Relaxed structures from a DFT study of C on Si's site next to Hf on Si's site in Si3N4 (P63/m)

They can include metastable forms, forms that only their symmetry keeps from distorting, and reference structures, such as a clean host or a free molecule. Many lattices were held, and may come from another functional. Learned potentials proposed many of the starting structures, and made any amorphous part.

A supercell with the defect (1 C, 1 Hf, 48 N and 34 Si atoms, charge -3, net moment 1 μB), relaxed in r2SCAN:
84
Lattice="3.8027 -6.5865 -5.8122 3.8027 6.5865 -5.8122 7.6055 0 5.8122" pbc="T T T"
N 6.27 -1.976 -9.461
N 6.588 2.163 -9.511
N 10.091 -0.141 -9.309
N 8.607 -2.161 -7.98
Si 5.407 -1.557 -8.009
Si 7.366 2.654 -8.048
Si 10.01 -1.146 -7.944
N 6.463 2.157 -6.729
Si 5.136 1.121 -6.586
Si 7.831 -2.692 -6.523
N 6.239 -1.974 -6.535
N 9.965 -0.197 -6.488
Si 9.766 1.548 -6.498
N 5.202 -4.583 -5.091
Si 3.622 -3.911 -5.115
N 3.809 -2.186 -5.075
N 11.419 -2.17 -5.056
N 8.612 -2.143 -5.069
Si 5.402 -1.514 -5.08
Si 13.023 -1.528 -5.093
Si 10.024 -1.139 -5.057
N 5.22 0.212 -5.089
N 12.838 0.198 -5.1
N 8.951 2.072 -5.088
Hf 6.974 3.302 -5.107
N 4.926 4.115 -5.077
Si 12.787 1.138 -3.652
Si 9.763 1.564 -3.677
Si 6.013 -5.034 -3.623
N 7.598 -4.352 -3.614
N 10.307 -4.337 -3.605
Si 7.824 -2.673 -3.623
N 6.223 -1.964 -3.621
N 9.972 -0.178 -3.62
Si 5.154 1.138 -3.598
N 3.751 2.133 -3.578
N 11.405 2.168 -3.639
Si 4.049 3.852 -3.65
N 6.46 2.228 -3.468
N 5.15 -4.613 -2.178
Si 11.166 -3.893 -2.204
N 8.633 -2.161 -2.178
N 11.402 -2.171 -2.167
Si 5.385 -1.538 -2.152
Si 10.025 -1.136 -2.182
N 5.258 0.182 -2.16
N 12.796 0.158 -2.219
N 8.952 1.974 -2.181
Si 7.397 2.732 -2.153
N 12.459 4.332 -2.175
N 7.638 4.437 -2.205
Si 9.254 5.101 -2.184
N 3.79 -2.216 -2.106
Si 2.383 -1.128 -2.131
N 2.313 -0.131 -0.876
N 11.352 2.135 -0.765
Si 9.019 -5.429 -0.739
N 7.608 -4.427 -0.747
N 10.384 -4.363 -0.727
Si 7.846 -2.729 -0.745
N 6.27 -2.028 -0.747
N 9.964 -0.216 -0.724
Si 5.299 1.201 -0.743
Si 2.23 1.473 -0.747
Si 9.767 1.509 -0.723
N 3.852 2.182 -0.692
N 6.573 2.368 -0.727
Si 11.662 3.856 -0.701
N 10.069 4.595 -0.717
N 5.887 0.349 0.612
N 8.637 -2.226 0.712
Si 5.683 -1.331 0.712
Si 10.011 -1.171 0.719
N 8.941 1.957 0.735
Si 7.355 2.683 0.777
N 3.994 -1.442 0.888
C 3.711 -0.286 1.593
N 9.95 -0.244 2.146
Si 5.062 1.006 2.076
Si 7.863 -2.716 2.197
N 6.332 -1.943 2.2
Si 9.767 1.483 2.204
N 8.971 2.072 3.619
N 5.347 0.221 3.67

A supercell with the defect (1 C, 1 Hf, 48 N and 34 Si atoms, charge -3, net moment 1 μB), relaxed in HSE06:
84
Lattice="3.8027 -6.5865 -5.8122 3.8027 6.5865 -5.8122 7.6055 0 5.8122" pbc="T T T"
N 6.271 -1.978 -9.463
N 6.586 2.165 -9.51
N 10.101 -0.14 -9.305
N 8.607 -2.161 -7.98
Si 5.408 -1.559 -8.01
Si 7.365 2.655 -8.049
Si 10.012 -1.146 -7.941
N 6.458 2.165 -6.727
Si 5.134 1.121 -6.587
Si 7.833 -2.691 -6.523
N 6.24 -1.974 -6.536
N 9.965 -0.196 -6.488
Si 9.766 1.55 -6.497
N 5.201 -4.585 -5.089
Si 3.622 -3.91 -5.115
N 3.81 -2.186 -5.076
N 11.419 -2.171 -5.056
N 8.614 -2.143 -5.069
Si 5.404 -1.515 -5.082
Si 13.023 -1.53 -5.095
Si 10.026 -1.139 -5.057
N 5.22 0.213 -5.089
N 12.838 0.197 -5.098
N 8.951 2.072 -5.087
Hf 6.966 3.306 -5.107
N 4.923 4.109 -5.078
Si 12.787 1.137 -3.651
Si 9.764 1.566 -3.677
Si 6.016 -5.033 -3.622
N 7.6 -4.352 -3.615
N 10.306 -4.339 -3.605
Si 7.826 -2.674 -3.623
N 6.225 -1.964 -3.623
N 9.974 -0.177 -3.621
Si 5.152 1.138 -3.598
N 3.749 2.131 -3.577
N 11.405 2.169 -3.639
Si 4.049 3.847 -3.649
N 6.455 2.235 -3.47
N 5.15 -4.612 -2.178
Si 11.164 -3.892 -2.204
N 8.634 -2.161 -2.178
N 11.403 -2.171 -2.168
Si 5.386 -1.538 -2.154
Si 10.027 -1.135 -2.184
N 5.257 0.183 -2.161
N 12.799 0.157 -2.218
N 8.949 1.973 -2.181
Si 7.394 2.732 -2.153
N 7.638 4.437 -2.203
Si 9.252 5.103 -2.187
N 3.791 -2.216 -2.106
Si 2.386 -1.127 -2.135
N 2.321 -0.128 -0.882
N 11.349 2.134 -0.769
Si 9.018 -5.429 -0.737
N 7.608 -4.426 -0.745
N 10.383 -4.362 -0.726
Si 7.846 -2.728 -0.744
N 6.27 -2.024 -0.747
N 9.966 -0.216 -0.726
Si 5.294 1.201 -0.743
Si 2.231 1.475 -0.748
Si 9.765 1.509 -0.723
N 3.851 2.184 -0.692
N 6.57 2.367 -0.728
Si 11.66 3.852 -0.705
N 10.068 4.594 -0.72
N 5.883 0.352 0.612
N 8.638 -2.223 0.712
Si 5.682 -1.328 0.714
Si 10.013 -1.171 0.717
N 8.94 1.956 0.736
Si 7.352 2.682 0.777
N 3.993 -1.441 0.896
C 3.715 -0.292 1.604
N 9.954 -0.244 2.144
Si 5.062 1.004 2.077
Si 7.864 -2.715 2.196
N 6.332 -1.943 2.2
Si 9.765 1.483 2.205
N 8.656 -2.252 3.637
N 8.969 2.071 3.619
N 5.346 0.223 3.672

A supercell with the defect (1 C, 1 Hf, 48 N and 34 Si atoms, charge -3, net moment 1 μB), relaxed in PBEsol:
84
Lattice="3.8027 -6.5865 -5.8122 3.8027 6.5865 -5.8122 7.6055 0 5.8122" pbc="T T T"
N 6.281 -1.986 -9.464
N 6.572 2.159 -9.51
N 10.1 -0.138 -9.328
N 8.614 -2.156 -7.981
Si 5.416 -1.577 -8.009
Si 7.353 2.655 -8.049
Si 10.013 -1.134 -7.948
N 6.458 2.153 -6.719
Si 5.129 1.109 -6.582
Si 7.847 -2.699 -6.522
N 6.249 -1.987 -6.534
N 9.967 -0.183 -6.492
Si 9.758 1.563 -6.498
N 5.195 -4.569 -5.091
Si 3.607 -3.908 -5.113
N 3.808 -2.186 -5.07
N 11.418 -2.174 -5.056
N 8.622 -2.137 -5.07
Si 5.409 -1.531 -5.081
Si 13.026 -1.545 -5.095
Si 10.034 -1.129 -5.058
N 5.215 0.197 -5.088
N 12.832 0.183 -5.1
N 8.931 2.089 -5.089
Hf 6.977 3.3 -5.108
N 4.949 4.126 -5.077
Si 9.754 1.58 -3.679
Si 4.066 3.849 -3.651
Si 6.013 -5.021 -3.627
N 7.605 -4.355 -3.61
N 10.284 -4.334 -3.602
Si 7.84 -2.675 -3.622
N 6.232 -1.977 -3.621
N 9.975 -0.163 -3.622
Si 5.146 1.125 -3.6
Si 12.776 1.123 -3.649
N 3.751 2.134 -3.577
N 11.402 2.165 -3.639
N 6.45 2.227 -3.477
N 5.143 -4.609 -2.182
Si 11.149 -3.889 -2.201
N 8.646 -2.153 -2.177
N 11.402 -2.171 -2.166
Si 5.39 -1.555 -2.153
Si 10.037 -1.12 -2.182
N 12.793 0.143 -2.216
N 5.256 0.169 -2.159
N 8.942 1.982 -2.18
Si 7.382 2.738 -2.158
N 7.636 4.443 -2.215
Si 9.256 5.092 -2.189
N 3.788 -2.217 -2.1
Si 2.391 -1.119 -2.124
N 2.301 -0.136 -0.847
N 11.354 2.14 -0.764
Si 9.009 -5.442 -0.737
N 7.606 -4.43 -0.745
N 10.366 -4.36 -0.724
Si 7.863 -2.733 -0.746
N 6.275 -2.046 -0.749
N 9.971 -0.201 -0.722
Si 5.291 1.186 -0.74
Si 2.224 1.479 -0.743
Si 9.762 1.526 -0.721
N 3.85 2.174 -0.69
N 6.547 2.382 -0.731
Si 11.678 3.857 -0.701
N 10.075 4.585 -0.721
N 5.926 0.345 0.613
N 8.648 -2.221 0.712
Si 5.694 -1.341 0.711
Si 10.019 -1.158 0.722
N 8.93 1.964 0.738
Si 7.336 2.68 0.777
N 3.991 -1.431 0.876
C 3.715 -0.288 1.581
Si 5.067 0.999 2.069
Si 7.877 -2.721 2.195
N 6.334 -1.962 2.199
N 9.956 -0.233 2.154
Si 9.761 1.495 2.208
N 8.671 -2.256 3.636
N 8.964 2.083 3.624
N 5.354 0.216 3.665

A supercell with the defect (1 C, 1 Hf, 48 N and 34 Si atoms, charge -3, net moment 1 μB), relaxed in RPBE:
84
Lattice="3.8027 -6.5865 -5.8122 3.8027 6.5865 -5.8122 7.6055 0 5.8122" pbc="T T T"
N 6.281 -1.98 -9.464
N 6.576 2.155 -9.509
N 10.087 -0.142 -9.339
N 8.61 -2.154 -7.983
Si 5.417 -1.573 -8.008
Si 10.012 -1.135 -7.954
Si 7.355 2.652 -8.048
N 6.469 2.141 -6.717
Si 5.132 1.109 -6.58
Si 7.845 -2.703 -6.524
N 6.25 -1.984 -6.534
N 9.965 -0.186 -6.496
Si 9.759 1.559 -6.498
N 5.196 -4.57 -5.09
Si 3.61 -3.908 -5.111
N 3.808 -2.184 -5.067
N 11.419 -2.171 -5.058
N 8.616 -2.135 -5.071
Si 5.41 -1.529 -5.08
Si 13.028 -1.541 -5.095
Si 10.03 -1.13 -5.061
N 5.221 0.199 -5.086
N 12.84 0.186 -5.1
N 8.931 2.081 -5.089
Hf 6.982 3.307 -5.11
N 4.944 4.145 -5.077
Si 9.753 1.574 -3.68
Si 4.064 3.853 -3.654
Si 6.014 -5.024 -3.628
N 7.605 -4.352 -3.606
N 10.285 -4.327 -3.6
Si 7.837 -2.672 -3.621
N 6.232 -1.971 -3.618
N 9.968 -0.167 -3.623
Si 5.15 1.125 -3.597
Si 12.78 1.123 -3.649
N 3.753 2.134 -3.579
N 11.401 2.161 -3.64
N 6.46 2.215 -3.477
N 5.144 -4.612 -2.182
Si 11.153 -3.888 -2.201
N 11.403 -2.168 -2.164
N 8.641 -2.149 -2.176
Si 10.034 -1.121 -2.182
N 12.796 0.145 -2.215
N 5.255 0.169 -2.153
N 8.942 1.976 -2.179
Si 7.384 2.734 -2.157
N 12.47 4.326 -2.177
N 7.637 4.441 -2.224
Si 9.258 5.093 -2.19
N 3.785 -2.216 -2.095
Si 5.389 -1.554 -2.15
Si 2.382 -1.118 -2.121
N 2.258 -0.147 -0.839
N 11.355 2.139 -0.76
Si 9.016 -5.441 -0.738
N 7.609 -4.433 -0.746
N 10.372 -4.361 -0.724
Si 7.862 -2.734 -0.746
N 6.276 -2.048 -0.748
N 9.966 -0.203 -0.72
Si 5.297 1.186 -0.734
Si 2.218 1.47 -0.742
Si 9.763 1.523 -0.72
N 3.848 2.166 -0.688
N 6.548 2.388 -0.73
Si 11.675 3.86 -0.699
N 10.075 4.587 -0.721
N 5.951 0.349 0.618
N 8.645 -2.221 0.713
Si 5.702 -1.335 0.711
Si 10.017 -1.159 0.724
N 8.929 1.962 0.738
Si 7.339 2.682 0.779
N 3.999 -1.418 0.851
C 3.718 -0.276 1.572
Si 5.071 1.002 2.071
Si 7.875 -2.725 2.195
N 6.334 -1.964 2.199
N 9.95 -0.234 2.157
Si 9.762 1.495 2.207
N 8.966 2.083 3.623
N 5.366 0.216 3.664
